Relaxed surfaces of WP2Si2 (P63/mmc)

Miller indices refer to the conventional cell with roughly a = 3.5 Å, c = 16.6 Å. A slab's termination, or an adsorbate's site, needn't be the most stable one. Unless it was free, the lattice is the bulk crystal's, which may come from another functional.

A (10-13) slab (32 P, 32 Si and 16 W atoms), relaxed in r2SCAN with the first 28 atoms held:
80
Lattice="7.1318 0 0 1.783 18.7556 0 0 0 25.0365" pbc="T T F"
Si 1.783 13.274 10.503
Si 5.349 13.274 10.503
P 3.566 7.405 10.72
P 7.132 7.405 10.72
P 3.566 0.673 11.631
P 7.132 0.673 11.631
Si 3.566 13.559 11.849
Si 7.132 13.559 11.849
P 3.566 9.796 12.079
P 7.132 9.796 12.079
Si 1.783 3.927 12.296
Si 5.349 3.927 12.296
W 1.783 8.092 12.294
W 5.349 8.092 12.294
Si 3.566 2.625 12.74
Si 7.132 2.625 12.74
W 1.783 17.216 12.742
W 5.349 17.216 12.742
P 3.566 15.512 12.958
P 7.132 15.512 12.958
Si 3.566 11.748 13.188
Si 7.132 11.748 13.188
P 1.783 5.88 13.405
P 5.349 5.88 13.405
P 3.566 17.903 14.316
P 7.132 17.903 14.316
Si 1.783 12.034 14.534
Si 5.349 12.034 14.534
Si 7.335 15.494 7.288
P 1.792 8.955 7.743
P 3.667 18.327 7.746
P 5.356 9.013 7.793
P 7.231 17.765 7.88
Si 3.577 7.545 8.098
Si 7.145 7.557 8.115
W 4.051 0.819 8.405
P 5.616 2.571 8.519
Si 3.744 16.235 8.528
W 6.98 0.639 8.84
Si 5.638 14.941 8.837
P 1.975 1.987 9.03
Si 1.758 15.124 8.998
Si 3.589 5.555 9.409
Si 7.255 5.57 9.407
P 5.356 11.232 9.547
P 1.793 11.253 9.51
W 3.571 9.614 9.658
W 7.147 9.626 9.667
Si 1.862 4.127 9.94
Si 5.44 4.323 9.904
W 6.859 18.332 10.347
W 3.773 18.42 10.255
P 1.751 16.91 10.389
P 5.398 16.51 10.46
P 5.381 8.397 14.647
P 1.734 8.798 14.576
W 7.405 6.975 14.69
W 3.359 6.888 14.782
Si 7.041 2.229 15.133
Si 3.487 2.425 15.097
W 3.561 15.694 15.378
W 7.117 15.681 15.369
P 1.776 14.076 15.489
P 5.339 14.054 15.526
Si 1.76 0.997 15.627
Si 5.226 0.982 15.63
P 3.374 4.566 16.006
Si 5.374 10.184 16.038
W 5.501 5.913 16.196
Si 1.494 10.367 16.199
P 6.864 3.981 16.517
Si 3.388 9.073 16.508
W 1.298 5.733 16.632
Si 3.555 17.763 16.938
Si 7.119 17.751 16.922
P 7.033 7.542 17.157
P 1.776 16.294 17.244
P 3.464 6.981 17.291
P 5.34 16.353 17.294
Si 6.929 9.814 17.749

A (10-11) slab (32 P, 32 Si and 16 W atoms), relaxed in r2SCAN:
80
Lattice="7.1318 0 0 1.783 16.5975 0 0 0 26.3713" pbc="T T F"
Si 0.585 0.057 7.277
Si 5.361 8.668 7.671
Si 1.97 8.675 7.758
Si 2.791 0.42 8.026
P 3.582 2.532 8.087
P 7.358 5.572 8.069
P 7.218 2.048 8.229
W 5.794 3.864 8.461
P 3.729 5.164 8.688
Si 7.219 7.737 8.65
Si 3.695 7.496 8.824
W 1.602 3.82 8.883
P 1.887 10.391 9.107
P 5.407 10.356 9.087
P 5.401 12.932 9.186
Si 5.455 15.225 9.153
Si 1.932 15.329 9.227
P 1.877 13.021 9.335
W 7.195 11.624 10.141
W 3.655 11.62 10.181
W 3.791 3.227 10.518
Si 7.194 15.855 10.491
Si 3.711 16.024 10.508
W 6.784 3.065 10.644
P 1.812 1.709 10.962
Si 7.164 7.743 11.007
Si 3.6 7.7 11.129
P 5.213 1.389 11.194
P 1.713 4.404 11.374
P 5.317 4.529 11.825
P 3.654 9.825 11.84
P 7.161 9.853 11.835
Si 1.764 6.59 11.927
Si 5.415 6.75 12.103
P 3.684 12.63 12.36
P 7.152 12.558 12.366
Si 7.188 14.777 12.534
Si 3.727 14.852 12.518
W 1.884 11.072 13.013
W 5.37 11.031 13.126
W 1.793 2.678 13.209
W 5.269 2.631 13.303
Si 1.887 15.556 13.639
P 7.148 1.155 13.938
Si 5.446 15.435 13.859
P 3.492 1.064 13.966
Si 1.721 6.948 14.217
Si 5.367 7.123 14.385
P 3.513 3.877 14.49
P 7.114 3.86 14.473
P 1.815 9.168 14.478
P 5.408 9.306 14.955
P 1.893 12.334 15.097
Si 3.545 6.005 15.189
Si 7.092 5.966 15.305
P 5.317 11.99 15.416
W 7.481 10.639 15.653
Si 1.894 14.527 15.685
W 3.314 10.491 15.782
Si 5.427 14.249 15.875
W 3.495 2.075 16.142
W 7.102 2.085 16.168
P 5.311 0.693 16.972
P 1.736 0.749 17.134
Si 7.245 14.987 17.081
Si 3.656 15.054 17.089
P 5.261 3.279 17.225
P 1.75 3.372 17.22
W 5.485 9.991 17.428
Si 3.497 6.213 17.492
P 3.426 8.55 17.617
Si 6.968 5.969 17.658
W 1.304 9.755 17.81
P 7.144 11.661 18.047
P 6.787 8.142 18.213
P 3.384 11.152 18.236
Si 2.694 13.283 18.236
Si 5.153 4.973 18.632
Si 1.76 5.098 18.566
Si 7.662 13.648 19.001

A (0001) slab (4 P, 4 Si and 2 W atoms), relaxed in r2SCAN with the first 4 atoms held:
10
Lattice="3.5659 0 0 -1.783 3.0882 0 0 0 28.8024" pbc="T T F"
W 1.783 1.029 11.903
P 0 2.059 13.279
Si 0 2.059 15.524
Si 1.783 1.029 16.437
Si 1.783 1.029 7.17
Si 0 2.059 8.247
P 0 2.059 10.535
P 1.783 1.029 18.704
W 0 2.059 20.109
P 1.783 1.029 21.392

A (10-12) slab (32 P, 32 Si and 16 W atoms), relaxed in r2SCAN with the first 32 atoms held:
80
Lattice="7.1318 0 0 0 17.4381 0 0 0 25.6527" pbc="T T F"
Si 0 14.948 10.581
Si 3.566 14.948 10.581
W 1.783 1.26 10.901
W 5.349 1.26 10.901
P 0 11.265 11.388
P 3.566 11.265 11.388
P 0 17.048 11.377
P 3.566 17.048 11.377
W 1.783 9.615 11.864
W 5.349 9.615 11.864
Si 0 13.365 12.183
Si 3.566 13.365 12.183
P 0 2.182 12.351
P 3.566 2.182 12.351
Si 1.783 5.5 12.507
Si 5.349 5.5 12.507
Si 0 4.282 13.146
Si 3.566 4.282 13.146
P 1.783 7.6 13.302
P 5.349 7.6 13.302
Si 1.783 13.855 13.469
Si 5.349 13.855 13.469
W 0 0.167 13.789
W 3.566 0.167 13.789
P 1.783 10.172 14.276
P 5.349 10.172 14.276
P 1.783 15.954 14.265
P 5.349 15.954 14.265
W 0 8.521 14.752
W 3.566 8.521 14.752
Si 1.783 12.271 15.071
Si 5.349 12.271 15.071
Si 1.394 15.589 6.948
P 1.785 9.659 7.29
P 5.36 9.653 7.31
P 1.82 0.378 7.49
Si 3.571 8.357 7.936
Si 6.396 15.852 7.929
Si 0.009 8.345 7.95
P 5.527 0.402 8.416
P 5.365 12.166 8.662
P 1.774 12.262 8.702
W 0.399 1.723 8.803
W 3.346 1.561 8.884
W 0.034 10.615 9.111
W 3.541 10.631 9.098
Si 1.77 14.538 9.126
P 5.394 3.069 9.183
Si 5.323 14.322 9.248
P 1.916 3.355 9.468
Si 3.666 6.604 9.484
Si 7.094 6.564 9.476
Si 5.367 5.186 10.115
Si 1.832 5.473 10.169
P 3.58 8.592 10.571
P 7.124 8.557 10.583
P 1.798 1.202 15.074
P 5.341 1.213 15.076
Si 0.05 4.306 15.485
Si 3.581 4.599 15.537
Si 1.887 3.181 16.174
Si 5.307 3.215 16.17
P 0.128 6.425 16.186
Si 3.537 12.895 16.408
P 3.609 6.713 16.472
Si 7.12 12.687 16.523
W 1.758 16.588 16.546
W 5.379 16.607 16.551
W 5.743 8.061 16.846
W 1.557 8.216 16.774
P 7.123 14.96 16.95
P 3.579 15.052 16.989
P 3.736 9.377 17.237
Si 1.788 1.419 17.706
Si 5.356 1.444 17.714
Si 4.607 11.366 17.725
P 0.032 9.403 18.164
P 3.575 0.128 18.345
P 0.003 0.125 18.362
Si 6.74 11.632 18.701

A (10-10) slab (48 P, 48 Si and 24 W atoms), relaxed in r2SCAN:
120
Lattice="10.6977 0 0 0 16.3077 0 0 0 25.0339" pbc="T T F"
Si 5.342 15.474 6.518
Si 9.056 15.493 6.579
Si 9.011 8.832 6.744
Si 5.381 8.853 6.652
P 7.142 2.262 7.389
P 1.775 13.555 7.536
P 1.776 10.818 7.609
Si 7.178 0.004 7.676
P 5.365 10.878 7.709
P 5.359 13.514 7.654
P 8.976 13.534 7.702
Si 1.804 15.701 7.711
Si 1.81 8.67 7.783
P 8.969 10.852 7.77
Si 3.836 0.345 7.921
Si 3.849 7.733 8.044
Si 7.164 8.128 7.986
Si 10.483 0.339 8.085
P 3.695 2.633 8.232
P 3.743 5.435 8.246
Si 10.491 7.729 8.205
P 10.575 2.629 8.32
W 5.737 3.955 8.257
W 8.533 3.951 8.278
P 10.54 5.435 8.325
P 7.146 5.844 8.264
W 3.561 12.216 8.567
W 7.166 12.216 8.642
W 0.032 12.217 8.659
W 1.801 4.059 8.949
Si 7.166 15.892 10.043
Si 3.604 15.913 10.136
Si 3.595 8.596 10.217
Si 7.143 8.65 10.283
Si 10.648 15.934 10.294
Si 10.675 8.571 10.38
W 4.008 4.109 10.452
W 10.32 4.106 10.51
P 3.583 10.832 10.532
P 3.582 13.676 10.487
W 7.192 4.226 10.591
P 7.188 10.848 10.633
P 10.67 10.805 10.62
P 7.193 13.696 10.567
P 10.667 13.698 10.578
Si 1.822 0.556 11.197
P 1.824 2.807 11.175
P 1.817 5.406 11.159
Si 5.427 0.428 11.264
Si 1.84 7.661 11.324
Si 8.816 0.365 11.422
P 5.542 2.633 11.478
P 8.781 2.604 11.528
P 5.439 5.661 11.535
Si 5.359 7.86 11.465
W 1.778 12.263 11.47
W 5.367 12.273 11.49
P 8.873 5.672 11.583
Si 8.866 7.888 11.56
W 8.942 12.267 11.61
W 1.776 4.113 13.293
P 1.845 13.826 13.319
Si 1.852 16.042 13.343
W 5.351 4.119 13.412
W 8.94 4.109 13.432
P 1.937 10.758 13.374
P 5.176 10.787 13.425
P 5.279 13.814 13.367
Si 5.359 16.014 13.437
Si 1.902 8.519 13.48
Si 5.291 8.582 13.639
Si 8.878 15.815 13.578
Si 8.896 8.71 13.705
P 8.894 10.961 13.727
P 8.901 13.56 13.743
P 0.048 2.651 14.282
P 3.53 2.694 14.269
P 0.051 5.544 14.325
P 3.525 5.542 14.336
W 3.526 12.38 14.311
P 7.135 2.679 14.371
P 7.136 5.522 14.416
W 0.398 12.26 14.392
Si 0.043 0.417 14.522
W 6.71 12.263 14.45
Si 3.575 0.497 14.619
Si 0.07 7.78 14.609
Si 7.123 0.442 14.686
Si 7.114 7.76 14.766
Si 3.552 7.738 14.86
W 8.917 12.213 15.954
W 10.686 4.063 16.243
W 3.552 4.062 16.26
W 7.157 4.062 16.336
P 0.143 10.782 16.583
W 2.185 12.104 16.624
W 4.981 12.109 16.645
P 0.178 13.589 16.578
P 3.572 13.998 16.638
P 7.023 10.787 16.67
P 6.975 13.589 16.656
Si 0.227 15.883 16.697
Si 0.235 8.493 16.817
Si 6.869 15.887 16.859
Si 3.554 16.282 16.916
Si 6.882 8.499 16.981
Si 8.908 0.516 17.12
P 1.749 2.699 17.132
P 5.353 2.724 17.193
P 1.742 5.38 17.2
P 5.359 5.36 17.248
Si 8.914 7.547 17.191
Si 3.54 8.158 17.227
P 8.942 2.664 17.293
P 8.943 5.401 17.366
P 3.576 10.416 17.513
Si 1.707 0.678 18.158
Si 5.337 0.699 18.25
Si 1.662 7.34 18.323
Si 5.376 7.321 18.384
